Relaxed point defects in BaSrTa2O7 (Immm)

Each is one defect in a periodic cell, named by the atoms that it adds and removes. Nearby atoms may have rearranged, and its site needn't be the most stable one. Unless it was free, the lattice is the bulk crystal's, which may come from another functional.

O in place of one Ta atom (Ba8O57Sr8Ta15, charge +2, atomic moments summing to 0.8 μB), loosely relaxed in r2SCAN:
88
Lattice="1.9964 -3.9189 -10.1484 7.9857 7.8378 0 7.9857 -7.8378 0" pbc="T T T"
Sr 8.12 -7.683 -10.14
Sr 11.836 -7.684 -10.133
O 6.001 -6.134 -10.113
O 13.979 -6.132 -10.139
O 9.974 -6.011 -10.133
Sr 7.996 -3.981 -10.133
Sr 11.973 -3.986 -10.133
O 5.912 -1.637 -10.077
O 9.972 -1.588 -10.122
O 14.097 -1.647 -10.063
Sr 11.968 0.067 -10.14
O 9.974 1.69 -10.144
O 9.969 -9.631 -10.044
O 4.668 -1.875 -9.266
O 15.329 -1.879 -9.235
O 9.957 3.968 -8.832
O 10.058 -10.233 -8.715
O 9.986 -3.819 -8.541
O 6.025 -3.882 -8.415
O 13.945 -3.885 -8.42
O 12 -5.789 -8.257
O 8.008 -1.919 -8.264
O 11.966 -1.924 -8.272
O 7.977 1.999 -8.256
O 11.982 2.016 -8.251
O 7.969 -5.788 -8.226
Ta 9.987 -1.983 -8.05
Ta 9.977 1.963 -8.052
Ta 6.006 -5.857 -8
Ta 9.986 -5.886 -8
Ta 13.958 -5.858 -8.005
O 9.998 -7.705 -7.886
Ta 6.156 -1.965 -7.906
Ta 13.819 -1.974 -7.895
O 5.983 -0.01 -7.784
O 13.978 -0.013 -7.767
O 9.993 0.056 -7.834
O 9.973 2.392 -6.259
O 5.994 -5.535 -6.172
O 13.955 -5.544 -6.179
O 9.991 -5.449 -6.182
O 9.976 -2.294 -6.222
O 1.892 -2.5 -6.062
O 5.939 -2.305 -6.123
O 14.016 -2.315 -6.114
Ba 8.01 -3.957 -5.304
Ba 3.972 -3.931 -5.276
Ba 11.951 -3.936 -5.282
Ba 7.961 3.84 -5.221
Ba 9.996 -7.944 -5.125
Ba 9.95 -0.006 -4.867
Ba 13.997 0.004 -4.752
Ba 6.002 0.008 -4.746
O 3.95 1.554 -3.969
O 11.919 1.577 -3.958
O 8.054 -6.229 -3.913
O 3.975 -1.587 -3.901
O 7.998 -1.646 -3.912
O 11.949 -1.593 -3.919
O 16.021 -1.584 -3.937
O 8.022 1.574 -3.831
O 11.985 -3.947 -2.284
O 7.973 3.918 -2.276
O 4.022 -3.942 -2.247
Ta 3.953 1.896 -2.185
Ta 11.997 1.906 -2.17
Ta 8.009 -5.957 -2.111
Ta 3.995 -1.962 -2.094
Ta 11.965 -1.974 -2.105
Ta 7.986 -1.927 -2.081
Ta 8.002 5.882 -2.128
O 7.967 -3.953 -2.048
Ta 7.991 1.954 -2.008
O 5.985 -5.968 -1.943
O 9.995 -5.908 -1.854
O 2.003 -1.982 -1.866
O 9.975 -1.95 -1.878
O 5.992 -1.916 -1.892
O 13.975 -1.943 -1.927
O 5.945 1.944 -1.787
O 10.033 1.975 -1.723
O 7.992 -7.856 -1.631
O 4.006 0.005 -1.604
O 7.994 0.012 -1.605
O 11.949 0.002 -1.629
Sr 13.927 -0.149 -0.056
Sr 2.029 -0.146 -0.031
Sr 6.001 3.986 -0.028

O in place of one Ta atom (Ba8O57Sr8Ta15, charge +4, atomic moments summing to 2.5 μB), loosely relaxed in r2SCAN:
88
Lattice="1.9964 -3.9189 -10.1484 7.9857 7.8378 0 7.9857 -7.8378 0" pbc="T T T"
O 5.976 -6.11 -10.127
O 9.973 -6.083 -10.13
O 14.009 -6.115 -10.142
Sr 7.964 -3.981 -10.14
Sr 11.996 -3.984 -10.137
O 5.876 -1.68 -10.063
O 14.112 -1.67 -10.063
O 9.975 -1.617 -10.093
O 9.973 1.762 -10.087
O 9.978 -9.518 -9.854
O 4.634 -1.875 -9.236
O 15.349 -1.875 -9.233
O 9.978 4.153 -8.8
O 9.997 -10.141 -8.648
O 9.983 -3.869 -8.538
O 6.025 -3.888 -8.407
O 13.948 -3.892 -8.427
O 7.967 -5.839 -8.269
O 12.005 -5.834 -8.287
O 8.012 -1.953 -8.26
O 11.964 -1.958 -8.276
O 8.004 2.046 -8.236
O 11.958 2.054 -8.233
Ta 9.986 -5.937 -8.057
Ta 6.009 -5.863 -8.003
Ta 13.962 -5.861 -8.004
Ta 9.989 -2.032 -8.036
Ta 9.98 1.86 -8.023
Ta 6.155 -1.964 -7.903
Ta 13.821 -1.98 -7.905
O 6.037 -0.006 -7.816
O 9.989 0.014 -7.781
O 13.929 -0.014 -7.803
O 10.002 -7.738 -7.738
O 9.973 2.405 -6.25
O 13.947 -5.555 -6.18
O 6.009 -5.546 -6.181
O 9.991 -5.436 -6.238
O 1.925 -2.449 -6.174
O 9.987 -2.32 -6.216
O 5.912 -2.288 -6.128
O 14.048 -2.321 -6.131
Ba 7.997 -3.919 -5.351
Ba 4.002 -3.975 -5.32
Ba 11.963 -3.927 -5.298
Ba 7.945 3.814 -5.238
Ba 9.989 -7.883 -5.076
Ba 9.955 -0.013 -4.831
Ba 13.995 -0.019 -4.792
Ba 5.984 0 -4.734
O 11.911 -6.253 -3.957
O 8.052 -6.22 -3.974
O 3.912 -1.628 -3.937
O 7.996 -1.645 -3.916
O 11.966 -1.6 -3.929
O 16.045 -1.612 -3.928
O 11.959 1.577 -3.949
O 8.004 1.586 -3.813
Ta 8.007 -5.953 -2.197
O 4.049 -3.942 -2.23
O 11.951 -3.938 -2.238
Ta 3.946 1.909 -2.176
Ta 12.006 1.909 -2.167
O 7.97 3.919 -2.201
O 7.976 -3.959 -2.051
Ta 3.979 -1.961 -2.13
Ta 11.975 -1.958 -2.121
Ta 7.986 -1.926 -2.097
Ta 8.003 5.888 -2.126
Ta 7.989 1.943 -1.998
O 6.023 -5.946 -1.885
O 1.997 -1.99 -1.852
O 5.985 -1.896 -1.925
O 9.978 -1.915 -1.893
O 13.983 -1.945 -1.933
O 9.959 -5.905 -1.811
O 5.926 1.945 -1.769
O 10.043 1.965 -1.73
O 7.998 -7.825 -1.619
O 3.987 0.004 -1.645
O 7.987 0.004 -1.58
O 11.976 0.007 -1.632
Sr 6.022 -3.742 -0.096
Sr 9.944 -3.743 -0.075
Sr 13.915 -0.181 -0.058
Sr 2.067 -0.176 -0.044
Sr 5.988 3.97 -0.037
Sr 9.987 3.969 -0.003

O in place of one Ta atom (Ba8O57Sr8Ta15, charge -2, atomic moments summing to 0.9 μB), loosely relaxed in r2SCAN:
88
Lattice="1.9964 -3.9189 -10.1484 7.9857 7.8378 0 7.9857 -7.8378 0" pbc="T T T"
O 14.014 -6.203 -10.139
Sr 3.938 -3.779 -10.103
Sr 16.027 -3.799 -10.102
Sr 11.997 0.006 -10.14
O 9.942 1.837 -10.061
Sr 8.098 -7.971 -9.851
Sr 11.867 -7.952 -9.948
O 6.034 -3.926 -8.565
O 9.991 -3.887 -8.625
O 13.891 -3.929 -8.547
O 11.933 -1.946 -8.37
O 9.999 4.045 -8.422
O 11.989 -5.868 -8.334
O 4.193 -1.972 -8.349
O 8.036 -1.977 -8.343
O 15.768 -2.043 -8.293
O 11.962 2.05 -8.278
O 7.977 -5.804 -8.237
O 8.001 2.105 -8.19
Ta 13.962 -5.852 -8.069
Ta 6.001 -5.842 -8.074
Ta 9.984 -2.042 -8.095
Ta 9.993 -5.906 -8.039
Ta 5.998 -1.972 -8.03
Ta 13.957 -1.981 -8.008
Ta 9.983 1.898 -8.009
O 6.096 0.023 -7.851
O 13.918 0.022 -7.866
O 9.946 -7.72 -7.812
O 9.967 0.021 -7.839
O 2.021 -2.524 -7.72
O 2.007 -2.609 -6.402
O 10.003 -2.322 -6.25
O 5.981 -5.514 -6.233
O 13.902 -5.527 -6.226
O 10.038 -5.412 -6.237
O 6.019 -2.337 -6.188
O 13.899 -2.319 -6.168
O 10.012 2.36 -6.202
Ba 8.013 -3.923 -5.326
Ba 7.895 3.848 -5.349
Ba 4.067 -3.982 -5.244
Ba 11.959 -3.91 -5.235
Ba 9.981 -7.816 -5.025
Ba 5.977 -0.015 -4.776
Ba 9.982 0.001 -4.811
Ba 13.985 0.025 -4.771
O 8.05 -6.287 -4.021
O 16.073 -1.653 -3.948
O 3.866 -1.609 -3.914
O 11.959 -1.564 -3.874
O 8.018 -1.543 -3.917
O 3.973 1.55 -3.916
O 7.984 1.622 -3.931
O 11.941 1.557 -3.916
O 7.949 -3.889 -2.48
O 3.973 -3.915 -2.348
O 12.073 -3.911 -2.335
O 7.951 3.941 -2.229
Ta 7.99 -5.848 -2.142
Ta 7.98 -1.966 -2.09
Ta 3.981 -1.947 -2.066
Ta 7.985 1.943 -2.079
Ta 3.979 1.952 -2.077
Ta 11.988 1.957 -2.069
Ta 8.007 5.928 -2.104
O 5.976 -5.935 -2.015
O 5.971 -1.866 -1.976
Ta 11.98 -1.945 -2.045
O 10.003 -5.832 -1.925
O 9.986 -1.963 -1.853
O 14 -1.892 -1.901
O 5.999 1.878 -1.927
O 9.972 1.933 -1.907
O 1.984 -1.973 -1.774
O 8.014 -7.831 -1.689
O 3.942 -0.006 -1.584
O 8.005 0.007 -1.608
O 11.987 -0.003 -1.566
O 7.961 -5.577 -0.246
O 4.058 2.275 -0.058
O 11.957 2.281 -0.062
O 4.052 -2.293 -0.001
O 7.934 -2.268 -0.045
Sr 5.983 -0.022 -0.02
Sr 9.982 -0.001 -0.015
O 7.982 2.32 -0.039
Sr 5.991 3.915 -0.023

O in place of one Ta atom (Ba8O57Sr8Ta15, charge -4, atomic moments summing to 0.9 μB), loosely relaxed in r2SCAN:
88
Lattice="1.9964 -3.9189 -10.1484 7.9857 7.8378 0 7.9857 -7.8378 0" pbc="T T T"
Sr 3.896 -3.726 -10.081
Sr 16.08 -3.686 -10.078
Sr 8.141 -7.95 -9.788
Sr 11.81 -7.971 -9.829
O 9.986 -3.875 -8.662
O 6.031 -3.93 -8.614
O 13.931 -3.933 -8.614
O 9.984 3.798 -8.645
O 11.948 -1.967 -8.45
O 8.024 -1.99 -8.392
O 7.991 -5.786 -8.288
O 11.979 -5.805 -8.301
O 4.152 -2.027 -8.281
O 7.957 1.985 -8.334
O 12.003 1.98 -8.327
O 15.809 -2.037 -8.226
Ta 13.967 -5.851 -8.131
Ta 5.994 -5.848 -8.137
Ta 5.975 -1.984 -8.062
Ta 9.99 -1.962 -8.124
Ta 13.982 -1.985 -8.059
Ta 9.982 2.044 -8.134
Ta 9.993 -5.84 -8.038
O 9.974 -7.67 -7.877
O 6.025 0.008 -7.871
O 9.974 -0.021 -7.933
O 13.954 0.01 -7.894
O 6.013 -5.516 -6.292
O 13.922 -5.519 -6.286
O 10.017 -2.323 -6.285
O 9.976 2.29 -6.267
O 10.017 -5.381 -6.224
O 6.08 -2.346 -6.229
O 13.831 -2.333 -6.23
O 2.001 -2.348 -6.022
Ba 7.903 3.879 -5.462
Ba 4.058 -3.982 -5.43
Ba 8.001 -3.902 -5.339
Ba 11.98 -3.905 -5.25
Ba 9.994 -7.758 -4.94
Ba 6.016 0.01 -4.877
Ba 9.986 -0.001 -4.878
Ba 13.941 0.034 -4.862
O 1.989 -2.537 -4.646
O 7.996 -6.283 -4.062
O 7.998 -1.543 -3.956
O 7.993 1.6 -3.99
O 11.925 1.576 -3.966
O 11.981 -1.57 -3.901
O 15.781 -1.591 -3.937
O 4.141 -1.548 -3.919
O 4.027 1.567 -3.948
O 7.986 -3.902 -2.542
O 3.968 -3.917 -2.387
O 12.041 -3.92 -2.383
O 7.961 3.917 -2.398
Ta 7.99 -5.856 -2.183
O 5.979 -5.953 -2.09
Ta 7.985 -1.966 -2.119
Ta 4.007 -1.944 -2.107
Ta 11.979 -1.942 -2.063
Ta 3.987 1.95 -2.102
Ta 7.991 1.964 -2.139
Ta 11.997 1.965 -2.118
Ta 7.976 5.907 -2.109
O 9.994 -5.895 -2.018
O 1.999 -1.948 -1.929
O 6.006 -1.921 -1.904
O 9.981 -1.929 -1.94
O 5.994 1.899 -1.946
O 9.981 1.93 -1.925
O 13.96 -1.935 -1.805
O 8.009 -7.84 -1.679
O 7.996 0.006 -1.674
O 3.964 -0.004 -1.599
O 11.985 0.001 -1.603
O 7.944 -5.538 -0.291
O 8 -2.249 -0.073
Sr 6.011 -0.004 -0.05
Sr 9.962 -0.012 -0.052
O 4 2.283 -0.077
O 7.972 2.296 -0.113
O 12.027 2.281 -0.09
O 8.002 5.477 -0.073
O 4.056 -2.316 -0.036
O 11.885 -2.336 -0.023
Sr 5.988 3.921 -0.007
Sr 9.998 3.915 -0.029

Ba in place of one O atom (Ba9O55Sr8Ta16, charge +2), loosely relaxed in r2SCAN:
88
Lattice="1.9964 -3.9189 -10.1484 7.9857 7.8378 0 7.9857 -7.8378 0" pbc="T T T"
O 5.929 -3.908 -8.557
O 9.976 -3.923 -8.519
O 13.986 -3.922 -8.549
O 10.031 3.926 -8.504
O 8.012 -1.957 -8.371
O 15.946 -1.917 -8.355
O 11.976 1.96 -8.357
O 11.974 -5.876 -8.312
O 7.956 -5.811 -8.258
O 11.972 -1.967 -8.3
O 8.012 2.023 -8.25
Ta 9.902 -9.877 -8.126
O 10.003 -7.839 -8.142
Ta 5.959 -5.892 -8.082
Ta 9.926 -5.863 -8.114
Ta 14.03 -5.861 -8.136
Ta 6.073 -2.032 -8.141
Ta 10.013 -1.991 -8.07
Ta 13.949 -1.976 -8.099
O 5.962 -0.016 -8.115
Ta 10.012 1.93 -8.067
O 9.983 -0.01 -7.885
O 13.956 0.004 -7.876
Ba 3.989 -0.038 -6.407
O 5.932 -5.49 -6.274
O 9.98 -2.35 -6.25
O 13.968 -2.361 -6.275
O 2.125 -2.131 -6.274
O 5.849 -2.149 -6.294
O 5.93 2.101 -6.261
O 10.039 2.328 -6.253
O 10.03 -5.733 -6.243
Ba 7.973 -3.947 -5.424
Ba 7.981 3.886 -5.423
Ba 3.987 -3.94 -5.277
Ba 11.983 -3.932 -5.339
Ba 10.019 -0.004 -4.864
Ba 13.941 -0.027 -4.909
Ba 9.733 -7.813 -4.19
Ba 6.246 0.01 -4.179
O 4.02 1.56 -3.957
O 7.797 -6.134 -3.925
O 8.118 -1.732 -3.938
O 15.862 -1.732 -3.934
O 3.981 -1.559 -3.946
O 11.977 -1.602 -3.94
O 12.013 1.578 -3.907
O 8.125 1.715 -3.919
O 3.981 -3.927 -2.3
O 11.958 -3.927 -2.296
O 8.004 3.91 -2.174
Ta 7.927 -5.879 -2.074
O 8.009 -3.932 -2.147
Ta 3.993 -1.97 -2.111
Ta 8.038 -1.984 -2.084
Ta 11.979 -1.948 -2.113
Ta 3.996 1.948 -2.121
Ta 11.984 1.928 -2.082
Ta 8.049 1.964 -2.058
Ta 7.936 5.85 -2.082
O 9.965 -5.976 -2.038
O 6.004 -1.923 -1.993
O 13.958 -1.964 -1.876
O 1.983 -1.906 -1.937
O 6.002 1.91 -1.937
O 10.007 1.912 -1.856
O 5.977 -5.885 -1.776
O 10 -1.927 -1.837
O 7.978 -7.856 -1.731
O 4.012 -0.012 -1.668
O 7.962 -0.005 -1.732
O 11.992 -0.007 -1.621
Sr 1.983 0.01 -0.077
Sr 6.006 -0.047 -0.064
O 3.917 2.185 -0.067
O 8.095 -5.72 -0.026
Sr 5.988 -3.923 -0.012
Sr 9.989 -3.924 -0.05
O 4.032 -2.241 -0.04
O 12.02 -2.219 -0.034
O 7.928 -2.147 -0.038
Sr 13.978 -0.056 -0.041
Sr 9.981 -0.024 -0.014
O 8.007 2.202 -0.015
O 11.946 2.26 -0.002
Sr 5.981 3.891 -0.032
Sr 9.986 3.924 -0.039
O 7.947 5.628 -0.004

Ba in place of one O atom (Ba9O55Sr8Ta16, charge +4), loosely relaxed in r2SCAN:
88
Lattice="1.9964 -3.9189 -10.1484 7.9857 7.8378 0 7.9857 -7.8378 0" pbc="T T T"
Sr 15.938 -3.991 -10.129
Sr 7.952 -3.935 -10.146
O 14.054 -1.766 -10.114
O 9.991 -1.676 -10.121
Sr 11.974 0.022 -10.106
O 9.924 1.868 -10.062
O 9.972 -3.932 -8.555
Ta 9.985 -9.69 -8.357
O 11.959 -5.876 -8.41
O 5.96 -3.903 -8.418
O 14.011 -3.914 -8.427
O 8.009 -5.896 -8.332
O 7.996 -1.977 -8.339
O 11.967 -1.994 -8.306
O 9.984 4.044 -8.279
O 11.983 2.042 -8.199
Ta 6.055 -5.894 -8.096
Ta 9.983 -5.865 -8.086
Ta 13.905 -5.897 -8.118
O 3.957 -1.972 -8.131
Ta 9.98 -1.996 -8.067
O 16.017 -1.958 -8.117
Ta 6.049 -1.935 -8.095
Ta 13.919 -1.945 -8.08
O 6.007 0.007 -8.08
O 7.974 2.041 -8.144
O 13.927 0.008 -8.017
Ta 9.978 1.947 -8.027
O 9.989 0.017 -7.873
O 10.006 -7.87 -7.675
O 13.796 -5.667 -6.264
O 10 -5.476 -6.276
O 6.133 -5.62 -6.248
O 9.971 -2.305 -6.245
O 6.092 -2.157 -6.247
O 13.882 -2.21 -6.233
O 9.985 2.399 -6.186
Ba 4.272 -3.971 -5.989
Ba 7.683 3.813 -5.972
Ba 8.012 -3.86 -5.333
Ba 11.945 -3.889 -5.32
Ba 10.026 -7.71 -4.835
Ba 9.974 0.011 -4.84
Ba 13.968 -0.015 -4.784
Ba 5.993 0.01 -4.709
O 8.008 -6.247 -4.001
O 3.787 -1.863 -3.973
O 11.963 -6.197 -3.924
O 16.169 -1.796 -3.934
O 8.031 -1.557 -3.904
O 11.939 -1.566 -3.942
O 11.939 1.832 -3.907
O 8.028 1.851 -3.868
Ba 9.972 3.836 -3.73
O 7.979 -3.92 -2.327
Ta 8.007 -5.884 -2.218
O 11.974 -3.895 -2.227
Ta 8.011 -1.951 -2.095
Ta 4.021 -1.911 -2.099
Ta 11.975 -1.926 -2.132
Ta 3.972 1.974 -2.101
Ta 7.958 5.946 -2.072
O 4.001 -3.909 -2.013
O 5.983 -1.886 -1.968
O 13.984 -1.851 -1.984
Ta 7.921 1.924 -1.99
Ta 12.049 1.917 -2.042
O 7.976 3.964 -1.998
O 6.036 -5.927 -1.885
O 9.958 -5.882 -1.907
O 9.991 -1.919 -1.851
O 1.991 -1.984 -1.814
O 5.961 1.924 -1.848
O 9.996 1.998 -1.843
O 3.966 0.002 -1.728
O 11.973 0.016 -1.657
O 8.015 -7.795 -1.627
O 7.981 0.01 -1.605
Sr 5.905 -3.852 -0.11
Sr 10.073 -3.847 -0.107
O 7.993 -5.479 -0.01
O 7.947 -2.315 -0.027
O 4.004 -2.099 -0.003
O 12.073 -2.15 -0.034
Sr 2.05 -0.053 -0.002
Sr 9.994 0.031 -0.009
O 3.921 2.158 -0.019
Sr 6.001 3.935 0

Ba in place of one O atom (Ba9O55Sr8Ta16, charge +3, atomic moments summing to 0.4 μB), loosely relaxed in r2SCAN:
88
Lattice="1.9964 -3.9189 -10.1484 7.9857 7.8378 0 7.9857 -7.8378 0" pbc="T T T"
O 9.994 -1.72 -10.145
O 13.946 -1.65 -10.132
O 5.918 -3.904 -8.55
O 9.982 -3.924 -8.503
O 13.968 -3.925 -8.541
O 10.049 3.933 -8.498
O 11.971 -5.876 -8.325
O 7.963 -5.827 -8.257
O 8.013 -2.018 -8.342
O 11.97 -1.99 -8.291
O 15.944 -2.006 -8.339
O 11.977 1.934 -8.348
O 10.061 -7.862 -8.172
Ta 6.131 -2 -8.163
O 5.903 -0.035 -8.155
O 8.004 2.013 -8.241
Ta 9.834 -9.838 -8.147
Ta 5.958 -5.873 -8.081
Ta 9.936 -5.838 -8.127
Ta 14.022 -5.839 -8.147
Ta 10.032 -1.963 -8.058
Ta 13.917 -1.955 -8.088
Ta 10.011 1.955 -8.067
O 9.968 -0.01 -7.876
O 13.98 -0.002 -7.864
Ba 4 -0.025 -6.38
O 10.038 -5.762 -6.256
O 5.939 -5.49 -6.272
O 13.967 -2.361 -6.275
O 2.17 -2.104 -6.314
O 5.814 -2.129 -6.332
O 5.92 2.076 -6.274
O 10.035 2.329 -6.251
O 9.982 -2.345 -6.249
Ba 7.98 -3.962 -5.425
Ba 7.979 3.87 -5.432
Ba 3.989 -3.938 -5.289
Ba 11.982 -3.931 -5.343
Ba 10.018 0.008 -4.855
Ba 13.943 -0.024 -4.903
Ba 9.737 -7.819 -4.198
Ba 6.233 0.004 -4.178
O 4.02 1.562 -3.956
O 7.795 -6.126 -3.908
O 8.115 -1.746 -3.941
O 15.869 -1.747 -3.939
O 3.977 -1.568 -3.943
O 11.974 -1.603 -3.946
O 12.023 1.589 -3.895
O 8.116 1.729 -3.905
O 3.994 -3.928 -2.276
O 11.962 -3.926 -2.277
O 9.963 -5.981 -2.055
Ta 7.928 -5.881 -2.068
O 8 -3.934 -2.117
Ta 3.992 -1.969 -2.117
Ta 8.041 -1.987 -2.093
Ta 11.981 -1.938 -2.126
Ta 3.987 1.949 -2.125
Ta 11.989 1.925 -2.077
Ta 8.052 1.966 -2.051
O 7.996 3.91 -2.14
Ta 7.933 5.85 -2.093
O 6.005 -1.919 -1.998
O 13.957 -1.96 -1.891
O 1.981 -1.904 -1.935
O 5.995 1.908 -1.919
O 10 -1.934 -1.836
O 10.009 1.914 -1.839
O 7.985 -7.857 -1.734
O 5.986 -5.893 -1.734
O 4.01 -0.012 -1.678
O 7.957 -0.007 -1.742
O 11.99 -0.007 -1.616
Sr 5.968 -3.893 -0.052
Sr 9.994 -3.884 -0.074
Sr 6.008 -0.063 -0.068
Sr 1.985 -0.005 -0.073
Sr 5.995 3.914 -0.077
Sr 9.984 3.942 -0.062
O 8.171 -5.724 0.001
O 4.031 -2.228 -0.035
O 12.029 -2.214 -0.037
O 7.924 -2.142 -0.039
Sr 13.974 -0.082 -0.041
Sr 9.976 -0.018 -0.022
O 3.869 2.17 -0.048
O 7.94 5.642 -0.002

Sr in place of one O atom (Ba8O55Sr9Ta16, charge +2), loosely relaxed in r2SCAN:
88
Lattice="1.9964 -3.9189 -10.1484 7.9857 7.8378 0 7.9857 -7.8378 0" pbc="T T T"
O 13.96 -1.672 -10.14
O 9.948 1.717 -10.145
O 5.927 -3.901 -8.528
O 9.96 -3.924 -8.512
O 14.001 -3.925 -8.529
O 10.026 3.932 -8.477
O 11.975 -5.865 -8.292
O 11.973 -1.971 -8.299
O 7.99 -1.928 -8.328
O 15.967 -1.883 -8.314
O 11.975 1.963 -8.341
O 7.961 -5.831 -8.247
O 8.007 1.997 -8.24
Ta 9.937 -9.862 -8.125
O 10.063 -7.83 -8.132
Ta 5.959 -5.892 -8.075
Ta 9.936 -5.867 -8.109
Ta 14.023 -5.866 -8.127
Ta 6.04 -2.015 -8.141
Ta 10.008 -1.99 -8.067
Ta 13.957 -1.973 -8.088
O 5.892 -0.007 -8.112
Ta 10.013 1.927 -8.061
O 10 -0.01 -7.871
O 13.94 0.005 -7.861
Sr 3.992 -0.046 -6.521
O 5.94 -5.485 -6.265
O 13.972 -2.363 -6.266
O 5.763 -2.062 -6.294
O 2.218 -2.045 -6.274
O 5.909 2.058 -6.252
O 10.058 -5.77 -6.238
O 9.983 -2.357 -6.248
O 10.031 2.33 -6.247
Ba 7.982 -3.954 -5.415
Ba 7.983 3.876 -5.421
Ba 11.984 -3.954 -5.342
Ba 3.987 -3.915 -5.288
Ba 10.016 -0.008 -4.858
Ba 13.94 -0.024 -4.893
Ba 9.782 -7.819 -4.282
Ba 6.198 0.004 -4.283
O 4.016 1.541 -3.967
O 7.816 -6.15 -3.933
O 8.1 -1.725 -3.941
O 15.88 -1.735 -3.938
O 3.982 -1.552 -3.941
O 11.979 -1.607 -3.937
O 12.002 1.584 -3.906
O 8.113 1.703 -3.92
O 3.988 -3.923 -2.284
O 11.967 -3.933 -2.298
O 8.002 -3.934 -2.165
O 7.989 3.907 -2.167
Ta 7.938 -5.888 -2.085
Ta 3.993 -1.963 -2.113
Ta 8.031 -1.982 -2.089
Ta 11.979 -1.952 -2.112
Ta 3.994 1.936 -2.131
Ta 11.984 1.926 -2.085
Ta 8.037 1.952 -2.065
Ta 7.944 5.852 -2.089
O 9.967 -5.973 -2.036
O 6.002 -1.918 -1.983
O 13.96 -1.96 -1.876
O 1.983 -1.914 -1.931
O 5.999 1.9 -1.944
O 5.979 -5.893 -1.793
O 9.998 -1.936 -1.846
O 10.002 1.921 -1.842
O 7.975 -7.859 -1.725
O 4.003 -0.013 -1.655
O 7.974 -0.009 -1.717
O 11.988 -0.008 -1.619
Sr 1.981 0.006 -0.069
Sr 5.998 -0.045 -0.062
O 3.933 2.188 -0.068
O 8.08 -5.713 -0.029
Sr 5.991 -3.925 -0.02
Sr 9.99 -3.932 -0.049
O 4.03 -2.231 -0.027
O 7.935 -2.159 -0.035
O 12.014 -2.215 -0.028
Sr 13.982 -0.055 -0.038
Sr 9.984 -0.031 -0.009
O 7.988 2.197 -0.007
Sr 5.981 3.893 -0.042
Sr 9.986 3.92 -0.033

Sr in place of one O atom (Ba8O55Sr9Ta16, charge +4), loosely relaxed in r2SCAN:
88
Lattice="1.9964 -3.9189 -10.1484 7.9857 7.8378 0 7.9857 -7.8378 0" pbc="T T T"
Sr 15.943 -3.999 -10.138
O 14.06 -1.763 -10.115
O 9.983 -1.679 -10.123
Sr 7.997 0.016 -10.142
Sr 11.973 0.022 -10.08
O 9.915 1.87 -10.063
O 9.968 -3.928 -8.556
Ta 9.984 -9.69 -8.37
O 11.964 -5.868 -8.404
O 5.965 -3.899 -8.419
O 14.006 -3.91 -8.436
O 8.005 -5.891 -8.322
O 7.993 -1.971 -8.327
O 11.97 -1.994 -8.299
O 9.985 4.045 -8.302
O 11.98 2.047 -8.202
Ta 6.045 -5.884 -8.085
Ta 9.983 -5.86 -8.086
Ta 13.92 -5.885 -8.105
O 3.955 -1.97 -8.148
Ta 9.979 -1.99 -8.063
O 16.019 -1.953 -8.122
Ta 6.038 -1.935 -8.087
Ta 13.93 -1.947 -8.074
O 6.002 0.012 -8.088
O 7.977 2.048 -8.137
O 13.924 0.012 -8.012
Ta 9.977 1.961 -8.021
O 9.992 0.025 -7.87
O 10.008 -7.868 -7.691
O 13.824 -5.653 -6.253
O 10.003 -5.48 -6.277
O 6.11 -5.612 -6.238
O 9.971 -2.301 -6.243
O 6.068 -2.15 -6.239
O 13.901 -2.209 -6.227
O 9.988 2.43 -6.178
Ba 4.226 -3.966 -5.91
Ba 7.735 3.831 -5.887
Ba 8.011 -3.858 -5.347
Ba 11.947 -3.886 -5.329
Ba 10.03 -7.726 -4.843
Ba 9.976 0.031 -4.84
Ba 13.96 -0.009 -4.782
Ba 6.001 0.021 -4.7
O 8.014 -6.253 -4.017
O 3.704 -1.949 -3.977
O 11.96 -6.199 -3.936
O 16.237 -1.882 -3.947
O 8.033 -1.552 -3.912
O 11.936 -1.562 -3.946
O 8.098 1.915 -3.869
O 11.88 1.885 -3.904
Sr 9.973 3.811 -3.578
O 7.971 -3.923 -2.345
Ta 8.008 -5.886 -2.234
O 11.979 -3.898 -2.236
Ta 8.011 -1.957 -2.104
Ta 4.006 -1.928 -2.105
Ta 11.976 -1.93 -2.136
Ta 3.969 1.972 -2.109
Ta 7.97 5.927 -2.085
O 3.975 -3.915 -2.01
O 5.973 -1.893 -1.997
O 13.992 -1.855 -2.015
Ta 7.928 1.927 -1.989
Ta 12.041 1.92 -2.038
O 8.001 3.957 -1.995
O 6.033 -5.936 -1.911
O 9.957 -5.872 -1.914
O 9.991 -1.933 -1.854
O 5.965 1.915 -1.878
O 1.988 -2.02 -1.803
O 3.949 -0.008 -1.762
O 9.996 2.013 -1.831
O 8.03 -7.806 -1.663
O 11.966 0.016 -1.671
O 7.985 0.01 -1.623
Sr 5.899 -3.847 -0.105
Sr 10.08 -3.845 -0.096
O 7.986 -5.483 -0.027
O 7.94 -2.307 -0.036
O 4.006 -2.095 -0.006
O 12.086 -2.144 -0.039
Sr 2.05 -0.058 -0.005
Sr 5.949 -0.018 -0.003
Sr 9.994 0.028 -0.006
O 3.932 2.149 -0.028
